Relaxed structures: P42/nmc Zn3P2(101) on P63/mmc SrIn2P2(0001)

1 cell of Zn3P2(101) on 8 of SrIn2P2(0001), with [010] along [11-20]; the film is strained by +2.8% and +2.7% in the plane and −1.4% along its normal. The learned potential PET-MAD placed the film on the substrate, for up to three pairs of terminations. DFT then relaxed up to 6 Å on each side of the interface, with the rest of the substrate held and the rest of the film rigid, and the same atoms of each slab alone.

The interface (48 In, 112 P, 24 Sr and 96 Zn atoms), relaxed in r2SCAN+rVV10:
280
Lattice="8.2152 0 0 0 14.2291 0 0 0 64" pbc="T T F"
In 2.053 1.188 6.838
In 6.161 1.188 6.838
In 0 4.745 6.838
In 4.107 4.745 6.838
In 2.053 8.302 6.838
In 6.161 8.302 6.838
In 0 11.859 6.838
In 4.107 11.859 6.838
P 0 2.374 8.051
P 4.108 2.374 8.051
P 2.054 5.932 8.051
P 6.161 5.932 8.051
P 0 9.489 8.051
P 4.108 9.489 8.051
P 2.054 13.046 8.051
P 6.161 13.046 8.051
Sr 0 0.002 9.978
Sr 4.108 0.002 9.978
Sr 2.054 3.559 9.978
Sr 6.162 3.559 9.978
Sr 0 7.116 9.978
Sr 4.108 7.116 9.978
Sr 2.054 10.674 9.978
Sr 6.162 10.674 9.978
P 2.054 1.186 11.961
P 6.161 1.186 11.961
P 0 4.743 11.961
P 4.108 4.743 11.961
P 2.054 8.3 11.961
P 6.161 8.3 11.961
P 0 11.858 11.961
P 4.108 11.858 11.961
In 0 2.372 13.095
In 4.108 2.372 13.095
In 2.054 5.929 13.095
In 6.161 5.929 13.095
In 0 9.486 13.095
In 4.108 9.486 13.095
In 2.054 13.043 13.095
In 6.161 13.043 13.095
In 0 2.372 15.874
In 4.108 2.372 15.874
In 2.054 5.929 15.874
In 6.161 5.929 15.874
In 0 9.486 15.874
In 4.108 9.486 15.874
In 2.054 13.043 15.874
In 6.161 13.043 15.874
P 2.054 1.186 17.009
P 6.161 1.186 17.009
P 0 4.743 17.009
P 4.108 4.743 17.009
P 2.054 8.3 17.009
P 6.161 8.3 17.009
P 0 11.858 17.009
P 4.108 11.858 17.009
Sr 0 0 18.955
Sr 4.108 0 18.955
Sr 2.054 3.557 18.955
Sr 6.161 3.557 18.955
Sr 0 7.115 18.955
Sr 4.108 7.115 18.955
Sr 2.054 10.672 18.955
Sr 6.161 10.672 18.955
P 0 2.372 20.901
P 4.108 2.372 20.901
P 2.054 5.929 20.901
P 6.161 5.929 20.901
P 0 9.486 20.901
P 4.108 9.486 20.901
P 2.054 13.043 20.901
P 6.161 13.043 20.901
In 2.054 1.186 22.035
In 6.161 1.186 22.035
In 0 4.743 22.035
In 4.108 4.743 22.035
In 2.054 8.3 22.035
In 6.161 8.3 22.035
In 0 11.858 22.035
In 4.108 11.858 22.035
In 2.054 1.186 24.814
In 6.161 1.186 24.814
In 0 4.743 24.814
In 4.108 4.743 24.814
In 2.054 8.3 24.814
In 6.161 8.3 24.814
In 0 11.858 24.814
In 4.108 11.858 24.814
P 0 2.372 25.949
P 4.108 2.372 25.949
P 2.054 5.929 25.949
P 6.161 5.929 25.949
P 0 9.486 25.949
P 4.108 9.486 25.949
P 2.054 13.043 25.949
P 6.161 13.043 25.949
Sr 4.109 0.011 27.896
Sr 8.211 0.015 27.9
Sr 2.011 3.582 27.941
Sr 0.001 7.117 27.891
Sr 4.094 7.118 27.883
Sr 2.065 10.669 27.892
Sr 6.173 10.682 27.877
Sr 6.113 3.588 27.965
P 2.051 1.21 29.834
P 2.048 8.286 29.812
P 6.152 8.307 29.782
P 0.022 11.877 29.777
P 4.131 11.879 29.775
P 6.143 1.223 29.863
P 8.06 4.828 30.019
P 3.894 4.836 30.062
In 0.006 9.516 30.896
In 4.109 9.508 30.881
In 4.044 2.386 31.013
In 8.214 2.374 30.984
In 5.93 6.066 31.047
In 2.074 13.02 30.969
In 6.182 13.022 30.971
In 1.834 6.079 31.212
Zn 4.37 9.531 33.438
Zn 0.261 9.395 33.462
Zn 0.223 2.069 33.583
Zn 4.652 2.064 33.574
P 0.812 6.765 33.566
Zn 2.34 12.836 33.575
Zn 6.479 12.908 33.564
P 4.735 6.851 33.679
P 2.453 3.246 33.824
Zn 6.854 5.769 33.752
P 6.546 3.443 34.013
P 2.3 10.427 34.059
P 6.451 10.439 34.092
P 0.33 14.006 34.142
P 4.387 14.001 34.103
Zn 4.132 4.779 34.812
Zn 2.287 8.079 34.919
Zn 2.422 1.163 35.007
Zn 1.048 4.794 34.972
Zn 6.092 8.236 35.07
Zn 6.503 3.192 36.343
Zn 2.337 10.943 36.32
Zn 6.452 11.156 36.306
Zn 4.724 13.905 36.408
Zn 8.213 13.941 36.443
P 0.292 4.571 37.238
P 4.415 4.562 37.221
P 2.329 1.016 37.303
P 6.44 1.056 37.275
P 2.389 8.097 37.256
P 6.492 8.117 37.345
P 0.312 11.684 37.34
P 4.361 11.686 37.328
Zn 6.445 5.797 37.713
Zn 2.379 5.784 37.786
Zn 0.339 9.135 37.86
Zn 4.417 9.114 37.909
Zn 0.576 2.35 38.142
Zn 4.077 2.358 38.142
Zn 2.337 13.118 38.237
Zn 6.427 0.896 39.558
Zn 4.689 11.658 39.656
Zn 8.184 11.658 39.663
Zn 0.248 4.838 39.858
Zn 4.402 4.836 39.861
Zn 2.324 8.123 39.992
Zn 6.433 8.196 40.03
P 0.246 2.28 40.496
P 4.412 2.286 40.495
P 2.325 5.761 40.469
P 6.432 5.831 40.512
P 0.307 9.406 40.484
P 4.345 9.408 40.48
P 2.329 12.942 40.539
P 6.434 13.005 40.525
Zn 0.586 0.067 41.408
Zn 4.066 0.073 41.41
Zn 2.325 3.128 41.392
Zn 6.438 3.183 41.441
Zn 2.333 10.768 41.408
Zn 2.327 6.087 42.793
Zn 6.437 6.144 42.842
Zn 4.701 9.195 42.822
Zn 8.18 9.196 42.831
Zn 6.432 12.732 42.821
P 2.327 3.437 43.722
P 0.304 6.981 43.743
P 4.35 6.984 43.739
P 2.331 10.498 43.703
P 6.437 10.56 43.689
P 6.438 3.503 43.765
P 0.245 14.086 43.755
P 4.417 14.093 43.754
Zn 2.329 1.073 44.203
Zn 6.441 1.143 44.237
Zn 0.297 4.433 44.377
Zn 4.36 4.427 44.374
Zn 0.576 11.835 44.576
Zn 4.077 11.843 44.576
Zn 2.337 8.374 44.672
Zn 6.427 10.381 45.993
Zn 4.689 6.914 46.091
Zn 8.184 6.914 46.098
Zn 0.248 0.094 46.293
Zn 4.402 0.091 46.296
Zn 2.324 3.379 46.427
Zn 6.433 3.452 46.465
P 2.325 1.017 46.904
P 6.432 1.087 46.947
P 0.307 4.662 46.919
P 4.345 4.663 46.914
P 0.246 11.765 46.93
P 4.412 11.771 46.929
P 2.329 8.197 46.973
P 6.434 8.261 46.96
Zn 2.333 6.024 47.842
Zn 0.586 9.552 47.842
Zn 4.066 9.558 47.845
Zn 2.325 12.613 47.826
Zn 6.438 12.668 47.875
Zn 2.327 1.343 49.228
Zn 6.437 1.4 49.276
Zn 4.701 4.451 49.257
Zn 8.18 4.452 49.266
Zn 6.432 7.988 49.255
P 2.331 5.753 50.137
P 6.437 5.816 50.124
P 0.304 2.237 50.178
P 4.35 2.239 50.173
P 0.245 9.342 50.189
P 4.417 9.349 50.189
P 2.327 12.922 50.157
P 6.438 12.988 50.2
Zn 2.329 10.558 50.638
Zn 6.441 10.628 50.672
Zn 0.297 13.918 50.812
Zn 4.36 13.912 50.808
Zn 0.576 7.091 51.011
Zn 4.077 7.099 51.011
Zn 2.337 3.63 51.106
Zn 6.427 5.637 52.427
Zn 4.689 2.17 52.525
Zn 8.184 2.17 52.532
Zn 0.248 9.579 52.727
Zn 4.402 9.576 52.73
Zn 2.323 12.887 52.831
Zn 6.433 12.941 52.845
P 2.325 10.516 53.211
P 6.431 3.509 53.318
P 0.233 7.017 53.344
P 4.423 7.02 53.345
P 2.321 3.431 53.423
P 6.432 10.594 53.394
P 0.321 14.168 53.374
P 4.328 14.169 53.373
Zn 0.577 4.804 54.313
Zn 4.074 4.799 54.31
Zn 2.326 7.788 54.301
Zn 6.437 7.931 54.339
Zn 2.334 1.264 54.407
Zn 6.433 3.12 55.548
Zn 2.331 10.972 55.453
Zn 4.983 13.737 55.61
Zn 7.883 13.739 55.612
Zn 6.434 11.142 55.685
P 2.329 8.124 56.635
P 0.215 4.642 56.664
P 4.438 4.645 56.66
P 6.437 8.236 56.669
P 0.391 11.699 56.707
P 4.266 11.699 56.715
P 2.324 1.09 56.779
P 6.432 1.096 56.795
Zn 2.327 5.75 56.811
Zn 6.435 5.899 56.847
Zn 0.303 9.246 56.802
Zn 4.354 9.241 56.804
Zn 0.372 2.314 56.943
Zn 4.277 2.317 56.941
Zn 2.33 13.053 57.104

The strained slab of P42/nmc Zn3P2(101) alone (64 P and 96 Zn atoms), relaxed in r2SCAN+rVV10:
160
Lattice="8.2152 0 0 0 14.2291 0 0 0 38.4" pbc="T T F"
Zn 6.383 5.736 7.409
Zn 0.12 2.233 7.601
Zn 4.43 2.233 7.6
P 2.275 3.465 7.719
Zn 0.19 9.531 7.736
Zn 4.362 9.532 7.737
Zn 2.276 12.895 7.684
Zn 6.384 13.012 7.694
P 6.382 3.467 7.771
P 0.111 7.072 7.82
P 4.439 7.073 7.82
P 4.284 14.135 7.847
P 2.276 10.544 7.866
P 6.384 10.65 7.87
P 0.268 14.136 7.851
Zn 2.275 7.697 8.809
Zn 0.814 5.032 8.909
Zn 3.735 5.032 8.908
Zn 2.276 1.44 8.975
Zn 6.383 7.786 9.092
Zn 6.382 3.272 10.141
Zn 2.275 10.916 10.178
Zn 6.387 11.01 10.197
Zn 4.647 13.974 10.195
Zn 8.121 13.974 10.2
P 6.383 1.115 11.112
P 2.275 8.171 11.12
P 2.277 1.053 11.205
P 0.178 4.62 11.158
P 4.371 4.624 11.157
P 0.252 11.769 11.189
P 4.301 11.768 11.184
P 6.384 8.281 11.327
Zn 2.274 5.844 11.726
Zn 6.383 5.905 11.681
Zn 0.273 9.223 11.783
Zn 4.278 9.22 11.78
Zn 0.523 2.379 12.01
Zn 4.024 2.387 12.01
Zn 2.284 13.147 12.105
Zn 6.374 0.925 13.427
Zn 4.636 11.687 13.524
Zn 8.131 11.687 13.531
Zn 0.195 4.867 13.726
Zn 4.349 4.865 13.729
Zn 2.271 8.152 13.861
Zn 6.38 8.225 13.898
P 2.272 5.79 14.338
P 4.292 9.437 14.348
P 0.194 2.309 14.364
P 4.359 2.315 14.363
P 6.379 5.86 14.381
P 0.254 9.435 14.352
P 2.276 12.971 14.407
P 6.381 13.034 14.393
Zn 0.533 0.096 15.276
Zn 4.013 0.102 15.279
Zn 2.272 3.157 15.26
Zn 6.385 3.212 15.309
Zn 2.28 10.797 15.276
Zn 2.274 6.116 16.661
Zn 6.384 6.173 16.71
Zn 4.647 9.225 16.691
Zn 8.127 9.225 16.7
Zn 6.379 12.761 16.689
P 2.274 3.466 17.591
P 6.385 3.532 17.634
P 0.251 7.01 17.611
P 4.297 7.013 17.607
P 2.278 10.527 17.571
P 6.384 10.589 17.558
P 0.192 14.115 17.623
P 4.364 14.122 17.623
Zn 2.276 1.102 18.071
Zn 6.388 1.172 18.106
Zn 0.244 4.462 18.245
Zn 4.307 4.456 18.242
Zn 0.523 11.864 18.445
Zn 4.024 11.872 18.445
Zn 2.284 8.403 18.54
Zn 6.374 10.41 19.861
Zn 4.636 6.943 19.959
Zn 8.131 6.943 19.966
Zn 0.195 0.123 20.161
Zn 4.349 0.121 20.164
Zn 2.271 3.408 20.295
Zn 6.38 3.481 20.333
P 2.272 1.046 20.772
P 6.379 1.115 20.815
P 0.254 4.691 20.787
P 4.292 4.692 20.782
P 2.276 8.226 20.842
P 6.381 8.29 20.828
P 0.194 11.794 20.798
P 4.359 11.8 20.798
Zn 2.28 6.053 21.71
Zn 0.533 9.581 21.711
Zn 4.013 9.587 21.713
Zn 2.272 12.642 21.695
Zn 6.385 12.697 21.744
Zn 2.274 1.372 23.096
Zn 6.384 1.429 23.144
Zn 4.647 4.48 23.125
Zn 8.127 4.481 23.134
Zn 6.379 8.017 23.123
P 0.251 2.266 24.046
P 4.297 2.268 24.041
P 2.278 5.782 24.005
P 6.384 5.845 23.992
P 2.274 12.951 24.025
P 0.192 9.371 24.058
P 4.364 9.378 24.057
P 6.385 13.017 24.068
Zn 2.276 10.587 24.506
Zn 6.388 10.657 24.54
Zn 0.244 13.947 24.68
Zn 4.307 13.941 24.676
Zn 0.523 7.12 24.879
Zn 4.024 7.128 24.879
Zn 2.284 3.659 24.974
Zn 6.374 5.666 26.295
Zn 4.636 2.199 26.393
Zn 8.131 2.199 26.4
Zn 0.195 9.608 26.595
Zn 4.349 9.605 26.598
Zn 2.27 12.916 26.699
Zn 6.38 12.97 26.713
P 2.272 10.545 27.079
P 6.378 3.538 27.186
P 0.18 7.046 27.212
P 4.37 7.049 27.213
P 0.268 14.197 27.243
P 4.275 14.198 27.242
P 2.268 3.46 27.292
P 6.379 10.623 27.263
Zn 0.524 4.833 28.182
Zn 4.021 4.827 28.178
Zn 2.273 7.817 28.169
Zn 6.384 7.96 28.208
Zn 2.281 1.293 28.275
Zn 2.278 11.001 29.322
Zn 6.38 3.149 29.416
Zn 4.93 13.766 29.478
Zn 7.83 13.768 29.48
Zn 6.381 11.171 29.553
P 0.163 4.671 30.532
P 4.385 4.674 30.529
P 2.276 8.153 30.504
P 6.384 8.265 30.537
P 2.271 1.119 30.648
P 0.338 11.728 30.575
P 4.213 11.728 30.583
P 6.379 1.125 30.664
Zn 2.274 5.779 30.68
Zn 6.382 5.928 30.716
Zn 0.25 9.275 30.67
Zn 4.301 9.27 30.672
Zn 0.319 2.344 30.811
Zn 4.224 2.346 30.809
Zn 2.277 13.082 30.973

The interface (48 In, 112 P, 24 Sr and 96 Zn atoms), relaxed in r2SCAN+rVV10:
280
Lattice="8.2152 0 0 0 14.2291 0 0 0 64" pbc="T T F"
In 2.053 1.188 7.063
In 6.161 1.188 7.063
In 0 4.745 7.063
In 4.107 4.745 7.063
In 2.053 8.302 7.063
In 6.161 8.302 7.063
In 0 11.859 7.063
In 4.107 11.859 7.063
P 0 2.374 8.275
P 4.108 2.374 8.275
P 2.054 5.932 8.275
P 6.161 5.932 8.275
P 0 9.489 8.275
P 4.108 9.489 8.275
P 2.054 13.046 8.275
P 6.161 13.046 8.275
Sr 0 0.002 10.203
Sr 4.108 0.002 10.203
Sr 2.054 3.559 10.203
Sr 6.162 3.559 10.203
Sr 0 7.116 10.203
Sr 4.108 7.116 10.203
Sr 2.054 10.674 10.203
Sr 6.162 10.674 10.203
P 2.054 1.186 12.185
P 6.161 1.186 12.185
P 0 4.743 12.185
P 4.108 4.743 12.185
P 2.054 8.3 12.185
P 6.161 8.3 12.185
P 0 11.858 12.185
P 4.108 11.858 12.185
In 0 2.372 13.32
In 4.108 2.372 13.32
In 2.054 5.929 13.32
In 6.161 5.929 13.32
In 0 9.486 13.32
In 4.108 9.486 13.32
In 2.054 13.043 13.32
In 6.161 13.043 13.32
In 0 2.372 16.099
In 4.108 2.372 16.099
In 2.054 5.929 16.099
In 6.161 5.929 16.099
In 0 9.486 16.099
In 4.108 9.486 16.099
In 2.054 13.043 16.099
In 6.161 13.043 16.099
P 2.054 1.186 17.233
P 6.161 1.186 17.233
P 0 4.743 17.233
P 4.108 4.743 17.233
P 2.054 8.3 17.233
P 6.161 8.3 17.233
P 0 11.858 17.233
P 4.108 11.858 17.233
Sr 0 0 19.179
Sr 4.108 0 19.179
Sr 2.054 3.557 19.179
Sr 6.161 3.557 19.179
Sr 0 7.115 19.179
Sr 4.108 7.115 19.179
Sr 2.054 10.672 19.179
Sr 6.161 10.672 19.179
P 0 2.372 21.126
P 4.108 2.372 21.126
P 2.054 5.929 21.126
P 6.161 5.929 21.126
P 0 9.486 21.126
P 4.108 9.486 21.126
P 2.054 13.043 21.126
P 6.161 13.043 21.126
In 2.054 1.186 22.26
In 6.161 1.186 22.26
In 0 4.743 22.26
In 4.108 4.743 22.26
In 2.054 8.3 22.26
In 6.161 8.3 22.26
In 0 11.858 22.26
In 4.108 11.858 22.26
In 2.054 1.186 25.039
In 6.161 1.186 25.039
In 0 4.743 25.039
In 4.108 4.743 25.039
In 2.054 8.3 25.039
In 6.161 8.3 25.039
In 0 11.858 25.039
In 4.108 11.858 25.039
P 0 2.372 26.173
P 4.108 2.372 26.173
P 2.054 5.929 26.173
P 6.161 5.929 26.173
P 0 9.486 26.173
P 4.108 9.486 26.173
P 2.054 13.043 26.173
P 6.161 13.043 26.173
Sr 2.054 10.698 28.011
Sr 4.111 0.043 28.066
Sr 8.211 0.043 28.066
Sr 6.161 3.599 28.093
Sr 6.161 10.671 28.083
Sr 2.054 3.525 28.182
Sr 4.115 7.092 28.181
Sr 8.207 7.092 28.181
P 2.053 8.362 29.834
P 0.001 11.918 29.834
P 4.106 11.918 29.834
P 6.161 1.278 29.985
P 2.053 1.047 30.228
P 0.044 4.591 30.251
P 4.064 4.591 30.251
P 6.161 8.099 30.479
In 6.161 13.063 31.002
In 0.12 9.6 31.081
In 3.986 9.6 31.081
In 2.054 12.827 31.182
In 4.108 2.165 31.341
In 8.214 2.165 31.34
In 2.054 5.968 31.268
In 6.162 5.537 31.408
Zn 6.162 8.096 33.063
Zn 2.053 7.265 33.406
Zn 4.269 10.524 33.444
Zn 8.053 10.521 33.445
Zn 6.158 13.874 33.403
P 2.053 11.92 33.702
P 4.201 1.208 33.853
P 8.12 1.208 33.853
P 6.161 4.842 33.937
P 2.054 4.551 34.169
P 0.013 8.168 34.288
P 4.093 8.168 34.286
P 6.161 11.698 34.315
Zn 2.053 2.23 34.44
Zn 6.161 2.522 34.399
Zn 0.027 5.612 34.699
Zn 4.08 5.615 34.698
Zn 0.283 13.153 34.821
Zn 3.819 13.155 34.824
Zn 2.054 9.655 34.909
Zn 4.152 1.377 36.628
Zn 8.167 1.376 36.625
Zn 2.052 4.511 36.609
Zn 4.428 8.022 36.601
Zn 7.894 8.02 36.603
Zn 6.157 11.571 36.589
Zn 6.162 4.758 36.9
P 2.052 2.171 37.247
P 6.16 2.386 37.225
P 2.054 9.455 37.239
P 4.114 13.032 37.199
P 8.206 13.029 37.197
P 0.068 5.794 37.321
P 4.038 5.793 37.315
P 6.161 9.41 37.378
Zn 2.057 7.231 38.191
Zn 0.311 10.76 38.191
Zn 3.79 10.766 38.194
Zn 2.049 13.821 38.175
Zn 6.162 13.875 38.224
Zn 2.051 2.55 39.576
Zn 6.161 2.608 39.625
Zn 4.425 5.659 39.605
Zn 7.904 5.659 39.615
Zn 6.156 9.195 39.604
P 0.028 3.444 40.526
P 4.075 3.447 40.522
P 2.055 6.961 40.486
P 6.162 7.024 40.473
P 8.184 10.549 40.538
P 4.142 10.556 40.538
P 2.051 14.13 40.506
P 6.162 14.196 40.549
Zn 2.054 11.765 40.986
Zn 6.166 11.836 41.021
Zn 0.021 0.897 41.16
Zn 4.084 0.89 41.157
Zn 0.3 8.299 41.36
Zn 3.802 8.306 41.36
Zn 2.061 4.838 41.455
Zn 6.151 6.845 42.776
Zn 4.413 3.378 42.874
Zn 7.909 3.378 42.881
Zn 4.126 10.784 43.079
Zn 8.187 10.787 43.076
Zn 2.048 14.072 43.21
Zn 6.157 14.145 43.248
P 0.031 1.125 43.702
P 4.069 1.127 43.697
P 6.158 4.724 43.743
P 4.136 8.235 43.713
P 8.186 8.228 43.713
P 2.049 11.71 43.687
P 6.156 11.779 43.73
P 2.054 4.661 43.757
Zn 2.057 2.487 44.625
Zn 0.311 6.016 44.626
Zn 3.79 6.022 44.628
Zn 2.049 9.077 44.61
Zn 6.162 9.131 44.658
Zn 4.425 0.915 46.04
Zn 7.904 0.915 46.049
Zn 6.156 4.451 46.038
Zn 2.051 12.035 46.011
Zn 6.161 12.093 46.059
P 2.055 2.217 46.92
P 6.162 2.279 46.907
P 2.051 9.386 46.94
P 4.142 5.812 46.972
P 8.184 5.805 46.972
P 6.162 9.452 46.983
P 0.028 12.929 46.961
P 4.075 12.932 46.956
Zn 2.054 7.021 47.421
Zn 6.166 7.092 47.455
Zn 0.021 10.382 47.595
Zn 4.084 10.375 47.591
Zn 0.3 3.555 47.794
Zn 3.802 3.562 47.794
Zn 2.061 0.094 47.889
Zn 6.151 2.1 49.21
Zn 4.413 12.863 49.308
Zn 7.909 12.863 49.315
Zn 4.126 6.04 49.513
Zn 8.187 6.043 49.51
Zn 2.048 9.327 49.644
Zn 6.157 9.401 49.682
P 4.136 3.491 50.147
P 8.186 3.484 50.148
P 2.049 6.966 50.121
P 0.031 10.61 50.136
P 4.069 10.612 50.132
P 6.156 7.035 50.164
P 2.054 14.146 50.191
P 6.158 14.209 50.177
Zn 2.049 4.332 51.044
Zn 0.311 1.272 51.06
Zn 3.79 1.278 51.063
Zn 6.162 4.387 51.093
Zn 2.057 11.972 51.06
Zn 2.051 7.291 52.445
Zn 6.161 7.349 52.494
Zn 4.425 10.4 52.474
Zn 7.904 10.4 52.484
Zn 6.156 13.936 52.473
P 6.157 11.774 53.267
P 4.15 1.022 53.375
P 8.163 1.021 53.374
P 2.054 4.625 53.364
P 6.162 4.715 53.387
P 0.039 8.234 53.379
P 4.062 8.241 53.377
P 2.046 11.697 53.403
Zn 2.053 2.277 53.847
Zn 6.159 2.394 53.887
Zn 0.011 5.39 54.225
Zn 4.097 5.384 54.228
Zn 0.298 13.046 54.275
Zn 3.808 13.04 54.269
Zn 2.066 9.547 54.411
Zn 6.163 11.339 55.472
Zn 4.13 1.873 55.616
Zn 8.196 1.871 55.613
Zn 4.667 7.967 55.617
Zn 7.658 7.968 55.62
Zn 2.051 4.504 56.276
P 2.056 2.17 56.603
P 6.164 2.315 56.641
P 0.029 5.859 56.608
P 4.078 5.861 56.608
P 4.166 12.944 56.665
P 8.149 12.944 56.67
P 2.053 9.396 56.812
Zn 6.162 4.698 56.936
P 6.159 9.448 56.853
Zn 2.051 13.971 56.859
Zn 0.108 10.63 56.991
Zn 3.998 10.629 56.992
Zn 6.157 14.169 56.964
Zn 2.055 7.108 57.073

The strained slab of P42/nmc Zn3P2(101) alone (64 P and 96 Zn atoms), relaxed in r2SCAN+rVV10:
160
Lattice="8.2152 0 0 0 14.2291 0 0 0 38.4" pbc="T T F"
Zn 4.2 10.595 7.538
Zn 8.121 10.594 7.543
Zn 6.159 14.092 7.473
Zn 2.051 2.316 7.617
Zn 2.051 7.094 7.566
Zn 6.16 7.221 7.643
P 2.053 11.796 7.65
P 6.16 11.812 7.725
P 2.054 4.696 7.835
P 0.038 8.28 7.847
P 4.066 8.281 7.843
P 4.124 1.141 7.896
P 8.194 1.141 7.896
P 6.163 4.801 7.921
Zn 6.159 2.465 8.154
Zn 0.036 5.105 8.894
Zn 4.073 5.103 8.891
Zn 0.555 13.27 8.91
Zn 3.547 13.271 8.911
Zn 2.057 9.901 9.037
Zn 6.157 11.665 10.122
Zn 4.412 8.175 10.24
Zn 7.91 8.174 10.244
Zn 4.125 1.666 10.277
Zn 8.193 1.669 10.275
Zn 2.053 4.636 10.655
Zn 6.162 4.728 10.655
P 2.051 2.315 11.136
P 6.16 9.524 11.124
P 6.159 2.392 11.175
P 0.033 5.976 11.157
P 4.073 5.976 11.152
P 2.053 9.457 11.24
P 4.138 12.995 11.152
P 8.18 12.99 11.15
Zn 2.048 13.886 12.036
Zn 2.056 7.296 12.052
Zn 0.31 10.825 12.052
Zn 3.789 10.831 12.055
Zn 6.162 13.941 12.085
Zn 2.05 2.616 13.437
Zn 6.16 2.673 13.486
Zn 4.424 5.724 13.466
Zn 7.903 5.724 13.476
Zn 6.155 9.261 13.465
P 2.054 7.026 14.347
P 6.161 7.089 14.333
P 6.161 0.032 14.409
P 0.027 3.51 14.387
P 4.074 3.512 14.383
P 4.141 10.622 14.398
P 8.183 10.615 14.399
P 2.05 14.195 14.366
Zn 2.053 11.831 14.847
Zn 6.165 11.901 14.881
Zn 0.02 0.962 15.021
Zn 4.083 0.956 15.018
Zn 0.299 8.364 15.22
Zn 3.801 8.372 15.22
Zn 2.06 4.903 15.316
Zn 6.15 6.91 16.637
Zn 4.412 3.443 16.735
Zn 7.907 3.443 16.742
Zn 4.125 10.849 16.94
Zn 8.186 10.852 16.937
Zn 2.047 14.137 17.071
Zn 6.156 14.21 17.108
P 2.048 11.775 17.548
P 0.03 1.191 17.562
P 4.068 1.192 17.558
P 2.053 4.726 17.617
P 6.157 4.79 17.604
P 4.135 8.3 17.573
P 8.185 8.293 17.574
P 6.155 11.844 17.591
Zn 2.056 2.552 18.486
Zn 0.31 6.081 18.486
Zn 3.789 6.087 18.489
Zn 2.048 9.142 18.47
Zn 6.162 9.197 18.519
Zn 4.424 0.98 19.901
Zn 7.903 0.98 19.91
Zn 6.155 4.516 19.899
Zn 2.05 12.101 19.872
Zn 6.16 12.158 19.92
P 2.054 2.282 20.781
P 6.161 2.345 20.768
P 4.141 5.878 20.833
P 8.183 5.87 20.833
P 2.05 9.451 20.801
P 6.161 9.517 20.844
P 0.027 12.995 20.822
P 4.074 12.997 20.817
Zn 2.053 7.086 21.282
Zn 6.165 7.157 21.316
Zn 0.02 10.447 21.456
Zn 4.083 10.441 21.452
Zn 0.299 3.62 21.655
Zn 3.801 3.627 21.655
Zn 2.06 0.159 21.75
Zn 6.15 2.166 23.071
Zn 4.412 12.928 23.169
Zn 7.907 12.928 23.176
Zn 4.125 6.105 23.374
Zn 8.186 6.108 23.371
Zn 2.047 9.393 23.505
Zn 6.156 9.466 23.543
P 6.157 0.046 24.038
P 8.185 3.549 24.008
P 4.135 3.556 24.008
P 2.048 7.031 23.982
P 6.155 7.1 24.025
P 0.03 10.676 23.997
P 4.068 10.677 23.993
P 2.053 14.211 24.052
Zn 0.31 1.337 24.921
Zn 3.789 1.343 24.923
Zn 2.048 4.398 24.905
Zn 2.056 12.037 24.921
Zn 6.162 4.452 24.954
Zn 2.05 7.356 26.306
Zn 4.424 10.465 26.335
Zn 7.903 10.465 26.344
Zn 6.155 14.001 26.334
Zn 6.16 7.414 26.355
P 6.156 11.839 27.127
P 4.149 1.087 27.235
P 8.162 1.087 27.234
P 2.053 4.691 27.225
P 6.161 4.78 27.247
P 0.038 8.3 27.24
P 4.061 8.306 27.238
P 2.045 11.762 27.263
Zn 2.052 2.342 27.707
Zn 6.158 2.459 27.747
Zn 4.096 5.45 28.089
Zn 0.01 5.455 28.085
Zn 0.296 13.111 28.136
Zn 3.807 13.105 28.13
Zn 2.065 9.612 28.272
Zn 6.162 11.404 29.333
Zn 4.129 1.938 29.477
Zn 8.195 1.936 29.474
Zn 4.665 8.033 29.478
Zn 7.657 8.033 29.48
Zn 2.05 4.569 30.137
P 2.055 2.235 30.464
P 6.163 2.381 30.502
P 0.028 5.925 30.469
P 4.077 5.926 30.469
P 4.165 13.01 30.526
P 8.149 13.009 30.531
P 2.052 9.461 30.673
P 6.158 9.513 30.713
Zn 2.05 14.037 30.72
Zn 6.156 0.005 30.824
Zn 6.161 4.763 30.797
Zn 2.054 7.173 30.934
Zn 0.107 10.695 30.852
Zn 3.998 10.694 30.852
